Relaxed structures from a DFT study of a Si vacancy near the interface of SiO2 on Si(001) under 1.5% biaxial compression

They can include metastable forms and reference structures, such as a clean host or a free molecule. Learned potentials proposed many of the starting structures, and made any amorphous part.

A periodic cell (H6O69Si132), relaxed in r2SCAN:
207
Lattice="10.7253 0 0 0 10.7253 0 0.5164 0.1638 30.357" pbc="T T T"
O 2.784 8.062 0.122
O 8.204 2.663 0.214
Si 4.36 4.023 0.597
Si 1.633 6.98 0.58
Si 3.897 9.175 0.604
Si 1.273 1.288 0.71
Si 7.156 1.516 0.758
Si 9.313 3.725 0.803
Si 7.333 7.243 0.762
Si 9.002 8.944 0.754
Si 2.778 5.302 1.819
Si 2.808 0.04 1.957
Si 5.609 2.716 2.05
Si 8.214 5.428 1.974
Si 0.107 8.076 1.971
Si 5.496 8.073 1.954
Si 8.19 10.669 2.113
Si 0.045 2.581 2.188
Si 4.183 1.361 3.339
Si 1.482 4.026 3.333
Si 4.153 6.629 3.262
Si 6.899 4.083 3.411
Si 9.585 6.685 3.393
Si 1.457 9.421 3.351
Si 6.745 9.409 3.43
Si 9.497 1.236 3.544
Si 2.835 2.699 4.71
Si 5.477 5.361 4.741
Si 2.822 8.012 4.654
Si 8.17 8.037 4.72
Si 5.459 0.034 4.796
Si 8.178 2.683 4.796
Si 0.177 5.348 4.765
Si 0.167 10.671 4.848
Si 1.513 1.359 6.115
Si 4.163 4.008 6.138
Si 9.551 4.007 6.135
Si 1.512 6.707 6.114
Si 6.827 6.704 6.101
Si 4.125 9.354 6.095
Si 6.826 1.355 6.164
Si 9.504 9.338 6.16
Si 0.171 2.674 7.502
Si 5.489 2.666 7.542
Si 8.166 5.347 7.461
Si 2.837 5.371 7.511
Si 0.142 8.007 7.509
Si 5.496 8.048 7.48
Si 2.815 10.714 7.476
Si 8.182 10.723 7.518
Si 4.165 1.273 8.889
Si 9.555 1.339 8.877
Si 1.5 4.008 8.882
Si 6.853 4.021 8.877
Si 4.171 6.727 8.89
Si 9.501 6.659 8.851
Si 1.464 9.404 8.856
Si 6.834 9.37 8.881
Si 2.84 2.636 10.236
Si 8.219 2.687 10.244
Si 10.834 5.332 10.223
Si 5.523 5.372 10.246
Si 8.185 8.017 10.23
Si 2.824 8.112 10.239
Si 5.492 10.663 10.298
Si 10.861 10.71 10.273
Si 1.405 6.774 11.502
Si 1.523 1.296 11.635
Si 6.89 1.311 11.576
Si 4.18 4.002 11.575
Si 6.868 6.693 11.643
Si 9.499 9.355 11.624
Si 9.553 3.996 11.672
Si 4.17 9.334 11.755
Si 2.736 5.404 12.774
Si 5.607 2.705 12.937
Si 10.897 2.61 13.009
Si 10.843 8.036 13.005
Si 8.106 10.634 12.995
Si 8.23 5.406 13.052
Si 5.479 7.867 13.122
Si 2.869 10.78 13.118
Si 1.494 4.109 14.235
Si 9.531 1.208 14.296
Si 4.264 1.532 14.414
Si 6.942 4.004 14.366
Si 4.169 6.259 14.376
Si 1.546 9.275 14.379
Si 9.504 6.769 14.481
Si 6.745 9.347 14.454
Si 3.557 3.658 15.237
Si 8.291 2.639 15.727
Si 10.924 5.377 15.707
Si 2.947 7.84 15.697
Si 10.934 10.66 15.754
Si 5.468 10.803 15.836
Si 8.125 8.089 15.893
O 1.248 1.072 16.384
Si 9.997 3.67 16.956
Si 3.981 9.431 17.041
Si 7.134 1.165 17.126
Si 1.725 6.458 17.111
Si 9.313 9.651 17.179
Si 3.39 3.917 17.529
Si 6.78 6.991 17.487
Si 0.926 2.137 17.582
H 2.89 10.251 17.64
O 8.232 10.794 17.638
O 2.727 5.372 17.812
O 2.351 2.77 18.088
O 4.837 3.905 18.244
H 9.512 4.09 18.279
O 1.031 7.253 18.338
O 6.598 1.969 18.437
Si 5.329 8.414 18.616
O 9.772 8.927 18.572
O 10.928 1.26 18.747
Si 6.121 3.374 19.079
O 7.359 4.414 19.139
O 9.449 6.308 19.183
Si 10.445 7.588 19.203
Si 7.845 5.974 19.351
O 5.868 9.71 19.508
O 4.637 7.415 19.742
Si 10.647 1.24 20.336
O 5.623 3.129 20.581
O 9.066 1.148 20.716
O 10.915 7.967 20.702
O 0.51 2.61 20.92
O 0.638 10.632 20.927
O 4.475 0.794 20.992
O 7.622 6.261 20.956
Si 5.483 10.259 20.985
O 3.088 2.968 21.303
Si 4.43 7.531 21.348
Si 4.548 2.336 21.479
Si 10.748 9.295 21.608
O 2.91 7.132 21.711
O 6.829 10.757 21.708
O 1.391 4.919 21.751
O 4.762 9.054 21.794
O 9.153 9.51 21.833
Si 8.405 0.22 21.878
Si 1.606 3.304 21.864
O 5.386 6.533 22.178
Si 6.898 6.012 22.382
Si 2.215 5.999 22.621
O 6.908 4.451 22.835
O 5.088 2.486 23.001
O 0.77 9.104 23.016
O 8.659 0.885 23.325
O 1.35 2.723 23.347
O 3.36 5.151 23.392
O 7.56 6.86 23.596
Si 6.113 3.438 23.824
O 1.309 6.661 23.775
H 1.837 3.084 24.095
Si 0.63 8.05 24.225
O 9.817 7.744 24.515
O 7.106 2.502 24.678
Si 7.973 1.142 24.756
O 5.286 4.323 24.901
Si 3.837 5.022 24.92
Si 8.423 7.1 24.938
O 7.038 10.601 25.177
O 1.309 8.661 25.533
O 2.716 4.057 25.593
O 3.921 6.461 25.633
O 8.632 5.69 25.726
O 9.166 1.343 25.825
O 7.749 8.156 25.966
O 5.257 8.735 26.031
Si 6.735 9.387 26.208
H 2.82 10.547 26.271
O 0.721 2.603 26.472
Si 4.388 7.552 26.732
Si 2.075 9.381 26.753
Si 2.005 3.469 26.915
Si 9.952 2.174 26.952
Si 8.824 5.13 27.232
O 9.151 3.545 27.267
O 3.093 8.269 27.377
O 3.056 2.503 27.668
O 5.179 4.095 27.707
O 6.867 9.984 27.715
O 1.638 4.707 27.879
O 10.04 5.955 27.943
O 5.24 6.765 27.867
O 1.006 9.851 27.865
O 5.352 1.4 28.006
O 7.468 5.362 28.067
O 10.098 1.198 28.239
Si 4.513 2.741 28.313
Si 5.9 5.387 28.394
Si 6.097 0.188 28.788
Si 0.572 5.452 28.836
Si 10.797 10.626 28.919
O 9.718 9.582 29.533
O 1.343 6.65 29.59
O 5.025 10.009 29.599
H 7.574 7.175 29.685
O 7.136 0.866 29.811
O 4.398 3.003 29.909
O 10.74 4.382 29.903
O 5.687 5.271 30.006
H 2.297 2.421 30.094
O 0.919 0.355 30.215

A periodic cell (H6O69Si132, charge +1, net moment 1 μB), relaxed in r2SCAN:
207
Lattice="10.7253 0 0 0 10.7253 0 0.5164 0.1638 30.357" pbc="T T T"
O 2.786 8.005 0.136
O 8.207 2.606 0.233
Si 4.318 3.994 0.626
Si 1.635 6.936 0.62
Si 3.895 9.127 0.61
Si 1.258 1.231 0.705
Si 7.142 1.478 0.784
Si 9.32 3.663 0.826
Si 7.333 7.194 0.774
Si 8.999 8.899 0.753
Si 2.759 5.253 1.873
Si 8.211 5.371 1.98
Si 0.094 8.029 1.991
Si 5.491 8.017 1.964
Si 2.791 10.706 1.962
Si 5.583 2.671 2.062
Si 8.174 10.613 2.124
Si 0.038 2.506 2.21
Si 4.157 6.576 3.292
Si 4.166 1.295 3.351
Si 1.468 3.949 3.366
Si 6.891 4.026 3.419
Si 9.578 6.621 3.407
Si 6.738 9.342 3.447
Si 1.45 9.363 3.369
Si 9.487 1.164 3.564
Si 2.819 2.615 4.741
Si 2.812 7.95 4.673
Si 8.157 7.961 4.738
Si 8.162 2.615 4.806
Si 0.159 5.274 4.786
Si 5.479 5.295 4.766
Si 5.444 10.688 4.808
Si 0.154 10.597 4.87
Si 4.158 3.932 6.148
Si 1.503 6.633 6.124
Si 6.833 6.624 6.138
Si 4.115 9.282 6.119
Si 1.495 1.269 6.156
Si 6.813 1.282 6.172
Si 9.537 3.927 6.156
Si 9.492 9.257 6.176
Si 0.141 2.586 7.532
Si 2.827 5.289 7.514
Si 8.173 5.26 7.507
Si 0.128 7.92 7.523
Si 5.479 7.96 7.499
Si 2.801 10.62 7.519
Si 8.162 10.64 7.523
Si 5.478 2.588 7.553
Si 4.151 1.207 8.909
Si 9.515 1.245 8.906
Si 1.494 3.927 8.882
Si 6.84 3.929 8.904
Si 4.163 6.623 8.91
Si 9.527 6.567 8.897
Si 1.451 9.284 8.893
Si 6.815 9.288 8.886
Si 8.165 7.925 10.225
Si 2.834 2.586 10.252
Si 8.165 2.575 10.289
Si 10.871 5.226 10.272
Si 5.511 5.271 10.276
Si 2.795 7.958 10.278
Si 5.465 10.575 10.299
Si 10.851 10.62 10.277
Si 1.507 1.238 11.617
Si 6.801 1.213 11.638
Si 4.18 3.913 11.638
Si 1.491 6.568 11.637
Si 9.491 9.246 11.605
Si 9.538 3.894 11.664
Si 6.86 6.605 11.652
Si 4.127 9.243 11.725
Si 10.892 2.531 13.008
Si 5.497 2.579 13.041
Si 2.861 5.253 13.021
Si 8.201 5.268 13.027
Si 10.821 7.889 12.964
Si 8.103 10.532 12.97
Si 5.459 7.827 13.081
Si 2.828 10.69 13.068
Si 9.486 1.134 14.26
Si 1.454 9.229 14.273
Si 1.507 3.91 14.356
Si 6.872 3.921 14.354
Si 9.528 6.6 14.441
Si 6.699 9.283 14.401
Si 4.144 1.333 14.51
Si 4.241 6.419 14.56
Si 8.28 2.574 15.636
Si 2.872 7.999 15.622
Si 10.813 10.491 15.649
Si 10.949 5.276 15.743
Si 8.055 7.925 15.713
Si 5.496 10.706 15.847
Si 3.078 2.97 15.851
O 1.118 0.743 16.45
Si 4.263 4.885 16.534
Si 9.969 3.547 16.921
Si 1.791 6.504 16.985
Si 9.15 9.557 17.005
Si 7.127 1.179 17.078
Si 4.091 9.32 17.092
O 2.423 2.628 17.368
Si 0.913 2.002 17.46
O 3.079 5.59 17.475
O 5.514 4.561 17.564
O 8.201 10.745 17.634
H 3.173 10.147 17.93
Si 7.616 7.505 17.975
O 6.553 2.15 18.278
H 9.474 3.902 18.261
O 1.059 7.239 18.262
O 9.298 8.4 18.366
Si 5.607 8.553 18.699
Si 6.162 3.654 18.764
O 0.406 1.367 18.861
Si 10.512 7.476 19.194
O 7.494 4.445 19.278
O 5.912 9.982 19.442
O 9.747 6.085 19.497
Si 8.116 5.894 19.616
O 5.054 7.503 19.84
O 5.16 3.533 20.011
Si 10.629 1.473 20.395
O 10.982 8.298 20.476
O 9.018 1.353 20.64
O 4.442 1.075 20.716
O 11.077 2.909 20.942
Si 5.436 10.556 20.886
O 0.552 0.166 21.122
O 7.791 6.333 21.128
Si 4.436 2.637 21.153
O 2.92 3.113 21.254
Si 4.631 7.743 21.402
Si 10.618 9.469 21.54
O 8.997 9.62 21.499
O 3.128 7.214 21.632
O 6.753 0.338 21.653
O 4.714 9.34 21.679
Si 8.347 0.366 21.757
O 1.401 5.186 21.771
Si 1.497 3.556 21.872
O 5.62 6.946 22.396
O 5.207 2.771 22.563
Si 2.372 6.172 22.608
Si 7.06 6.232 22.572
O 6.941 4.68 22.984
O 0.415 9.106 22.994
O 8.73 0.794 23.262
O 1.215 2.982 23.346
O 3.456 5.223 23.346
Si 6.109 3.486 23.694
O 7.895 7.03 23.691
O 1.594 6.939 23.779
H 1.697 3.31 24.114
Si 0.735 8.201 24.282
O 7.068 2.424 24.418
Si 7.981 1.118 24.661
O 5.188 4.103 24.868
Si 3.844 4.984 24.897
O 10.126 7.629 24.947
Si 8.615 7.144 25.137
O 7.064 10.584 25.136
O 1.541 9.087 25.341
O 2.623 4.124 25.538
O 4.067 6.392 25.627
O 9.131 1.414 25.746
O 8.592 5.685 25.845
O 5.345 8.684 26.012
O 7.895 8.241 26.074
Si 6.787 9.407 26.222
O 0.695 2.605 26.448
H 3.014 10.667 26.608
Si 4.449 7.522 26.717
Si 2.184 9.474 26.776
Si 9.932 2.151 26.929
Si 1.97 3.489 26.882
O 9.137 3.505 27.325
Si 8.802 5.088 27.337
O 3.102 8.217 27.272
O 3.047 2.535 27.605
O 5.152 4.116 27.721
O 6.851 10.04 27.709
O 1.004 9.762 27.842
O 1.605 4.707 27.866
O 5.266 6.778 27.905
O 5.31 1.409 28.035
O 10.005 5.922 28.048
O 10.08 1.104 28.155
O 7.451 5.299 28.174
Si 4.478 2.758 28.312
Si 5.876 5.383 28.451
Si 6.06 0.193 28.805
Si 0.569 5.407 28.885
Si 10.791 10.561 28.883
O 9.719 9.529 29.529
O 1.352 6.596 29.634
O 5.006 9.975 29.598
H 7.564 7.137 29.699
O 7.102 0.847 29.837
O 4.339 3.013 29.906
O 10.776 4.303 29.938
H 2.294 2.382 30.117
O 5.629 5.27 30.055
O 0.912 0.328 30.165

A periodic cell (H6O69Si132, charge +1, net moment 1 μB), relaxed in r2SCAN:
207
Lattice="10.7253 0 0 0 10.7253 0 0.5164 0.1638 30.357" pbc="T T T"
O 2.795 8.049 0.131
O 8.207 2.655 0.217
Si 4.372 4.015 0.604
Si 1.646 6.969 0.59
Si 3.905 9.167 0.607
Si 1.289 1.277 0.704
Si 7.164 1.509 0.768
Si 9.323 3.716 0.797
Si 7.348 7.24 0.759
Si 9.017 8.941 0.759
Si 2.795 5.294 1.832
Si 2.822 0.035 1.958
Si 8.228 5.424 1.967
Si 0.12 8.072 1.978
Si 5.511 8.07 1.95
Si 5.619 2.711 2.061
Si 8.205 10.665 2.122
Si 0.056 2.571 2.179
Si 4.19 1.351 3.343
Si 1.49 4.011 3.333
Si 4.175 6.629 3.265
Si 6.912 4.087 3.41
Si 9.595 6.677 3.392
Si 1.472 9.421 3.353
Si 6.756 9.402 3.431
Si 9.513 1.237 3.547
Si 2.836 2.68 4.714
Si 5.499 5.368 4.749
Si 2.841 8.012 4.65
Si 8.181 8.028 4.718
Si 5.471 0.026 4.796
Si 8.191 2.688 4.792
Si 0.187 5.339 4.762
Si 0.185 10.673 4.849
Si 1.519 1.348 6.146
Si 6.836 1.359 6.149
Si 4.167 4.005 6.113
Si 9.561 4.007 6.141
Si 1.528 6.701 6.097
Si 6.854 6.704 6.123
Si 4.14 9.348 6.1
Si 9.518 9.337 6.144
Si 0.163 2.674 7.522
Si 5.494 2.678 7.512
Si 2.841 5.355 7.491
Si 8.205 5.353 7.49
Si 0.163 8.008 7.484
Si 5.511 8.048 7.494
Si 2.834 10.694 7.499
Si 8.195 10.725 7.494
Si 4.181 1.299 8.872
Si 9.537 1.329 8.886
Si 1.495 4.024 8.885
Si 6.851 4.019 8.861
Si 4.182 6.689 8.87
Si 9.562 6.682 8.867
Si 1.479 9.363 8.869
Si 6.857 9.394 8.87
Si 2.837 2.648 10.215
Si 8.173 2.675 10.244
Si 5.537 5.364 10.246
Si 2.827 8.022 10.242
Si 8.225 8.047 10.208
Si 10.883 5.362 10.277
Si 5.526 10.714 10.276
Si 10.874 10.698 10.253
Si 1.516 1.305 11.6
Si 4.183 3.983 11.569
Si 9.491 4.034 11.613
Si 6.903 6.724 11.59
Si 4.194 9.327 11.619
Si 9.53 9.368 11.632
Si 6.854 1.345 11.659
Si 1.505 6.706 11.665
Si 10.853 2.663 12.896
Si 5.514 2.732 13.027
Si 2.92 5.34 12.973
Si 8.165 5.388 13.032
Si 5.555 7.992 13.006
Si 10.857 8.042 13.039
Si 2.875 10.683 12.976
Si 8.17 10.686 13.015
Si 1.464 4.01 14.229
Si 9.51 1.376 14.296
Si 4.23 1.281 14.365
Si 6.652 4.251 14.411
Si 4.457 6.443 14.364
Si 9.506 6.72 14.441
Si 1.584 9.318 14.37
Si 6.819 9.375 14.429
Si 2.692 2.539 15.551
Si 0.287 0.117 15.679
Si 8.136 2.774 15.684
Si 10.917 5.337 15.675
Si 3.013 7.871 15.663
Si 8.225 8.134 15.832
Si 5.523 10.738 15.861
O 1.39 1.422 16.373
Si 9.844 3.743 16.965
Si 1.776 6.414 16.996
Si 7.166 1.198 17.126
Si 3.969 9.446 17.067
Si 9.429 9.73 17.119
Si 3.27 3.732 17.512
O 2.881 5.299 17.468
O 8.311 0.108 17.583
Si 6.941 7.279 17.621
H 2.89 10.332 17.598
Si 0.762 2.293 17.746
O 4.785 3.682 18.058
H 9.392 4.209 18.279
O 1.118 7.077 18.329
O 2.111 2.951 18.398
O 9.949 8.911 18.432
O 6.694 1.976 18.481
O 10.835 1.214 18.746
Si 5.305 8.512 18.685
Si 6.07 3.372 19.02
O 7.214 4.526 19.037
Si 10.53 7.553 19.137
O 9.456 6.332 19.155
Si 7.851 6.013 19.373
O 5.855 9.79 19.562
O 4.676 7.439 19.766
Si 10.596 1.218 20.367
O 5.518 3.21 20.511
O 10.964 7.97 20.631
O 9.024 1.121 20.756
O 0.468 2.606 20.895
O 0.619 10.622 20.921
O 4.476 0.836 21.013
O 7.665 6.242 20.973
Si 5.461 10.293 21.056
O 3.036 2.959 21.338
Si 4.438 7.538 21.378
Si 4.518 2.384 21.478
Si 10.746 9.261 21.579
O 2.927 7.09 21.701
O 1.363 4.916 21.777
O 4.709 9.077 21.814
O 9.142 9.454 21.78
O 6.813 10.731 21.8
Si 8.398 0.163 21.922
Si 1.549 3.298 21.877
O 5.43 6.572 22.196
Si 6.933 6.025 22.409
Si 2.227 5.977 22.64
O 6.933 4.462 22.836
O 5.111 2.523 22.971
O 0.762 9.065 22.98
O 1.254 2.703 23.344
O 8.713 0.788 23.369
O 3.381 5.127 23.39
O 7.616 6.872 23.603
Si 6.142 3.44 23.822
O 1.346 6.661 23.796
H 1.737 3.036 24.108
Si 0.662 8.055 24.233
O 7.143 2.477 24.631
O 9.86 7.745 24.567
Si 7.994 1.112 24.777
O 5.31 4.307 24.906
Si 3.854 4.998 24.925
Si 8.457 7.102 24.967
O 7.032 10.596 25.2
O 1.375 8.727 25.488
O 2.73 4.033 25.589
O 3.939 6.439 25.631
O 8.646 5.683 25.738
O 9.172 1.333 25.852
O 7.764 8.154 25.979
O 5.265 8.717 26.039
Si 6.738 9.375 26.228
H 2.877 10.562 26.344
O 0.733 2.595 26.473
Si 4.395 7.532 26.737
Si 2.106 9.389 26.763
Si 2.019 3.459 26.92
Si 9.968 2.168 26.97
Si 8.838 5.124 27.247
O 9.166 3.54 27.279
O 3.092 8.241 27.374
O 3.067 2.496 27.677
O 5.191 4.087 27.714
O 6.873 9.969 27.733
O 1.651 4.705 27.872
O 5.247 6.752 27.874
O 1.002 9.83 27.854
O 5.368 1.396 28.011
O 10.053 5.954 27.953
O 7.48 5.356 28.076
O 10.123 1.197 28.257
Si 4.525 2.733 28.321
Si 5.911 5.377 28.404
Si 6.101 0.18 28.799
Si 0.587 5.442 28.838
Si 10.815 10.613 28.921
O 9.73 9.579 29.54
O 1.358 6.634 29.604
O 5.02 10.006 29.599
H 7.588 7.177 29.682
O 7.137 0.85 29.83
O 4.41 2.995 29.918
O 10.753 4.363 29.896
O 5.701 5.263 30.016
H 2.308 2.415 30.091
O 0.954 0.329 30.211

A periodic cell (H6O69Si132, charge +1, net moment 1 μB), relaxed in r2SCAN:
207
Lattice="10.7253 0 0 0 10.7253 0 0.5164 0.1638 30.357" pbc="T T T"
O 2.78 8.072 0.129
O 8.205 2.663 0.232
Si 4.373 4.033 0.595
Si 1.63 6.989 0.574
Si 3.9 9.188 0.582
Si 1.269 1.301 0.692
Si 9.001 8.952 0.744
Si 7.154 1.516 0.761
Si 9.316 3.731 0.803
Si 7.335 7.245 0.751
Si 2.786 5.311 1.83
Si 2.807 0.053 1.949
Si 5.499 8.084 1.946
Si 8.212 5.437 1.98
Si 0.102 8.085 1.98
Si 5.606 2.72 2.067
Si 8.192 10.671 2.127
Si 0.054 2.59 2.192
Si 4.174 1.364 3.344
Si 1.486 4.032 3.339
Si 4.158 6.649 3.257
Si 1.459 9.434 3.34
Si 6.896 4.095 3.411
Si 9.582 6.691 3.399
Si 6.742 9.411 3.433
Si 9.497 1.252 3.539
Si 2.827 2.699 4.734
Si 2.822 8.026 4.66
Si 8.164 8.039 4.739
Si 5.455 0.039 4.806
Si 8.174 2.697 4.808
Si 0.177 5.354 4.777
Si 5.48 5.383 4.75
Si 0.164 10.677 4.851
Si 1.496 1.354 6.136
Si 4.163 4.03 6.131
Si 9.55 4.013 6.145
Si 1.513 6.719 6.113
Si 6.83 6.707 6.127
Si 4.12 9.362 6.104
Si 6.82 1.367 6.163
Si 9.501 9.35 6.159
Si 0.145 2.669 7.531
Si 5.49 2.697 7.542
Si 2.833 5.381 7.522
Si 8.181 5.351 7.498
Si 0.146 8.021 7.515
Si 5.481 8.051 7.503
Si 2.806 10.708 7.506
Si 8.176 10.734 7.525
Si 4.148 1.321 8.87
Si 9.525 1.335 8.916
Si 1.487 4.017 8.874
Si 6.862 4.021 8.902
Si 4.163 6.722 8.917
Si 9.529 6.677 8.868
Si 1.458 9.389 8.891
Si 6.818 9.391 8.874
Si 2.818 2.663 10.245
Si 8.183 8.038 10.213
Si 8.187 2.673 10.312
Si 10.858 5.332 10.254
Si 5.531 5.37 10.273
Si 2.799 8.077 10.294
Si 5.474 10.72 10.265
Si 10.859 10.714 10.303
Si 6.803 1.322 11.648
Si 4.177 3.994 11.591
Si 1.452 6.686 11.615
Si 6.887 6.722 11.629
Si 9.485 9.352 11.628
Si 1.5 1.337 11.653
Si 9.552 4.012 11.684
Si 4.138 9.424 11.69
Si 2.87 5.369 12.94
Si 5.486 2.694 13.042
Si 5.503 8.025 12.997
Si 10.781 7.964 13.002
Si 8.095 10.646 13.005
Si 2.841 0.079 13.116
Si 10.919 2.674 13.056
Si 8.204 5.385 13.053
Si 9.436 1.317 14.269
Si 4.363 6.505 14.329
Si 1.476 9.277 14.263
Si 1.605 4.055 14.366
Si 6.73 4.162 14.365
Si 9.484 6.693 14.531
Si 6.763 9.329 14.46
Si 4.175 1.467 14.558
Si 2.911 7.957 15.617
Si 10.732 10.539 15.602
Si 8.152 2.731 15.725
Si 10.987 5.344 15.758
Si 3.22 3.213 15.924
Si 7.933 7.872 15.925
Si 5.478 10.744 15.859
O 1.072 0.819 16.338
Si 9.97 3.621 16.92
Si 7.125 1.143 17.13
Si 4.548 4.999 17.117
Si 1.841 6.502 17.075
Si 3.929 9.457 17.066
Si 9.183 9.501 17.094
O 2.41 2.724 17.312
Si 0.917 2.05 17.386
Si 6.493 6.74 17.534
O 8.231 10.746 17.577
O 3.142 5.68 17.655
H 2.899 10.343 17.672
O 5.105 4.006 18.278
H 9.629 4.019 18.296
O 1.085 7.13 18.365
O 6.642 1.885 18.497
O 9.847 8.89 18.454
Si 5.213 8.372 18.66
O 0.451 1.368 18.776
Si 6.272 3.316 19.149
O 9.385 6.349 19.089
Si 10.469 7.557 19.147
O 7.574 4.279 19.25
Si 7.841 5.89 19.374
O 5.857 9.649 19.492
O 4.521 7.421 19.81
Si 10.756 1.253 20.329
O 9.155 1.143 20.64
O 5.682 3.098 20.614
O 10.907 7.95 20.648
O 0.698 10.603 20.887
O 4.498 0.78 20.981
O 0.546 2.597 21.023
O 7.617 6.256 20.954
Si 5.518 10.255 20.967
O 3.129 2.971 21.304
Si 4.42 7.551 21.426
Si 4.578 2.318 21.488
Si 10.776 9.277 21.565
O 6.888 10.791 21.604
Si 8.461 0.242 21.808
O 1.432 4.924 21.795
O 2.908 7.19 21.843
O 4.832 9.066 21.832
O 9.186 9.521 21.786
Si 1.667 3.31 21.917
O 5.395 6.531 22.202
Si 6.908 6.01 22.394
Si 2.224 6.003 22.694
O 6.919 4.45 22.843
O 5.107 2.467 23.016
O 0.782 9.055 22.976
O 8.681 0.902 23.266
O 1.459 2.732 23.408
O 3.385 5.154 23.435
O 7.593 6.867 23.587
Si 6.135 3.425 23.829
O 1.294 6.635 23.848
H 1.957 3.103 24.143
Si 0.637 8.059 24.231
O 9.823 7.79 24.553
Si 8.014 1.134 24.713
O 7.141 2.49 24.669
O 5.322 4.305 24.922
Si 8.437 7.108 24.942
Si 3.881 5.018 24.954
O 7.089 10.585 25.145
O 1.339 8.722 25.504
O 2.759 4.06 25.633
O 8.648 5.691 25.716
O 3.974 6.46 25.657
O 9.213 1.337 25.779
O 7.735 8.136 25.979
O 5.261 8.767 26.046
Si 6.753 9.397 26.195
H 2.848 10.576 26.317
O 0.738 2.612 26.481
Si 4.408 7.572 26.746
Si 2.092 9.4 26.752
Si 9.963 2.171 26.925
Si 2.019 3.47 26.934
O 9.151 3.536 27.249
Si 8.827 5.122 27.218
O 3.094 8.27 27.374
O 3.054 2.498 27.702
O 5.158 4.122 27.722
O 6.889 10.013 27.699
O 1.65 4.709 27.899
O 10.039 5.947 27.943
O 5.258 6.797 27.898
O 1.01 9.844 27.87
O 5.373 1.426 28.01
O 7.471 5.354 28.058
O 10.089 1.195 28.219
Si 4.517 2.754 28.321
Si 5.907 5.405 28.397
Si 6.107 0.199 28.772
Si 0.571 5.454 28.833
Si 10.795 10.632 28.902
O 9.717 9.591 29.532
O 1.333 6.657 29.597
O 5.028 10.015 29.578
H 7.582 7.172 29.675
O 7.134 0.859 29.825
O 4.411 3.007 29.924
O 10.74 4.39 29.911
O 5.707 5.279 30.017
H 2.297 2.443 30.09
O 0.908 0.373 30.206
